Relaxed structures: Zr5AlSn2

One point defect at a time was put into Zr5AlSn2: Zr-on-Al antisite; Zr interstitial. The perfect cell has 32 atoms. Its lattice was held, and the atoms relaxed.

Zr5AlSn2 (C2/c), relaxed in r2SCAN:
{"group": "C2/c", "cell": {"a": 12.522, "b": 11.23, "c": 5.54, "beta": 116.26}, "sites": [["Al", "4e", 0, 0, 0.25], ["Sn", "8f", 0.1637, 0.3363, 0.1637], ["Zr", "4e", 0, 0.5, 0.25], ["Zr", "8f", 0.077, 0.2148, 0.5768], ["Zr", "8f", 0.2148, 0.077, 0.2147]]}

Zr5AlSn2 (C2/c), relaxed in PBEsol:
{"group": "C2/c", "cell": {"a": 12.404, "b": 11.14, "c": 5.455, "beta": 116.09}, "sites": [["Al", "4e", 0, 0, 0.75], ["Sn", "8f", 0.1641, 0.336, 0.164], ["Zr", "4e", 0, 0.4999, 0.25], ["Zr", "8f", 0.0768, 0.2155, 0.5766], ["Zr", "8f", 0.2154, 0.0769, 0.2153]]}

A neutral Zr-on-Al antisite in Zr5AlSn2 (C2/c), 32-atom cell, relaxed in r2SCAN:
32
Lattice="-5.6148 5.6148 2.7702 5.6148 5.6148 2.7702 0 0 -11.0809" pbc="T T T"
Zr 0.864 2.414 -8.295
Sn -1.843 3.808 -8.339
Zr 3.182 4.739 -8.328
Zr 0.007 5.625 -6.931
Sn -1.817 7.463 -5.574
Zr 0.88 8.798 -5.564
Zr -0.886 2.454 -5.542
Sn 1.821 3.793 -5.528
Zr -3.174 4.74 -5.527
Zr 3.191 6.493 -5.543
Zr -0.021 5.615 -4.155
Zr 5.609 5.615 -4.155
Al -0.002 11.21 -4.22
Al -0.002 0.02 -4.091
Zr 3.191 4.737 -2.768
Zr -3.174 6.49 -2.783
Sn 1.821 7.437 -2.782
Zr -0.886 8.776 -2.769
Zr 0.88 2.432 -2.747
Sn -1.817 3.766 -2.737
Zr 0.007 5.605 -1.38
Zr -0.863 2.416 0.012
Sn 1.843 3.779 0
Zr -3.198 4.74 -0.004
Zr 3.182 6.49 0.018
Sn -1.843 7.422 0.028
Zr 0.864 8.815 -0.016
Zr 0.018 5.615 1.385
Al 5.613 5.615 1.385
Zr -3.198 6.49 2.774
Sn 1.843 7.45 2.77
Zr -0.863 8.813 2.758

A neutral Zr-on-Al antisite in Zr5AlSn2 (C2/c), 32-atom cell, relaxed in PBEsol:
32
Lattice="-5.5701 5.5701 2.7273 5.5701 5.5701 2.7273 0 0 -10.909" pbc="T T T"
Zr 0.855 2.407 -8.169
Sn -1.831 3.772 -8.207
Zr 3.147 4.706 -8.19
Zr 0.005 5.58 -6.822
Zr -0.873 2.433 -5.458
Zr 3.16 6.437 -5.455
Sn -1.81 7.41 -5.483
Zr 0.871 8.72 -5.469
Sn 1.811 3.757 -5.444
Zr -3.138 4.705 -5.445
Al 0 11.124 -4.156
Zr -0.024 5.57 -4.091
Zr 5.568 5.57 -4.091
Al 0 0.016 -4.026
Zr 0.871 2.42 -2.713
Sn -1.81 3.731 -2.699
Zr 3.16 4.703 -2.727
Zr -3.138 6.435 -2.737
Sn 1.811 7.383 -2.738
Zr -0.873 8.707 -2.724
Zr 0.005 5.56 -1.36
Zr -0.856 2.405 0.014
Sn 1.83 3.743 -0.001
Zr -3.165 4.705 -0.008
Zr 3.147 6.434 0.009
Sn -1.831 7.369 0.025
Zr 0.855 8.733 -0.012
Zr 0.017 5.57 1.364
Al 5.569 5.57 1.364
Zr -3.165 6.436 2.735
Sn 1.83 7.397 2.728
Zr -0.856 8.736 2.713

A neutral Zr interstitial in Zr5AlSn2 (C2/c), 32-atom cell, relaxed in r2SCAN:
33
Lattice="-5.6148 5.6148 2.7702 5.6148 5.6148 2.7702 0 0 -11.0809" pbc="T T T"
Zr 0.988 2.409 -8.51
Sn -1.773 3.772 -8.322
Zr 0.377 5.352 -7.004
Al 0.121 0.185 -6.883
Sn -1.61 7.294 -6.292
Zr 3.223 6.455 -5.591
Zr -0.72 2.556 -5.535
Zr -3.104 4.878 -5.517
Zr 0.88 8.813 -5.521
Sn 1.723 4.015 -4.788
Zr -2.307 8.901 -4.157
Al -0.03 11.169 -4.177
Al 0.11 0.151 -4.135
Zr -0.173 6.04 -4.081
Sn -1.753 3.932 -2.758
Sn 2.015 7.532 -2.775
Zr 0.881 2.426 -2.61
Zr 3.378 4.876 -2.625
Zr -3.132 6.663 -2.593
Zr -0.574 8.88 -2.361
Zr 0.09 5.727 -1.308
Sn 1.872 3.794 -0.108
Zr -0.834 2.433 -0.002
Zr -3.145 4.81 -0.018
Zr 3.29 6.6 -0.037
Sn -1.809 7.51 0.114
Zr 0.939 8.931 0.054
Al -5.547 5.619 1.339
Zr 0.04 5.639 1.311
Zr 3.196 4.981 2.367
Zr -0.799 8.965 2.601
Zr -3.254 6.428 2.66
Sn 1.828 7.551 2.771

A neutral Zr interstitial in Zr5AlSn2 (C2/c), 32-atom cell, relaxed in PBEsol:
33
Lattice="-5.5701 5.5701 2.7273 5.5701 5.5701 2.7273 0 0 -10.909" pbc="T T T"
Zr 0.977 2.403 -8.386
Sn -1.767 3.737 -8.189
Zr 0.366 5.313 -6.893
Al 0.121 0.2 -6.781
Sn -1.606 7.244 -6.201
Zr 3.187 6.404 -5.507
Zr -0.717 2.549 -5.447
Zr -3.078 4.837 -5.43
Zr 0.87 8.731 -5.431
Sn 1.703 3.984 -4.695
Al 0.116 0.158 -4.075
Zr -2.312 8.819 -4.082
Al -0.028 11.079 -4.109
Zr -0.179 5.996 -4.017
Sn -1.742 3.891 -2.721
Sn 2.005 7.473 -2.742
Zr 0.867 2.404 -2.551
Zr 3.355 4.845 -2.575
Zr -3.093 6.608 -2.552
Zr -0.556 8.814 -2.319
Zr 0.092 5.678 -1.298
Sn 1.867 3.76 -0.103
Zr -0.822 2.415 -0.002
Zr -3.102 4.774 -0.026
Zr 3.254 6.542 -0.032
Zr 0.928 8.857 0.049
Sn -1.801 7.455 0.104
Al -5.5 5.558 1.318
Zr 0.038 5.594 1.299
Zr 3.171 4.944 2.326
Zr -0.781 8.886 2.544
Zr -3.225 6.37 2.606
Sn 1.819 7.494 2.738
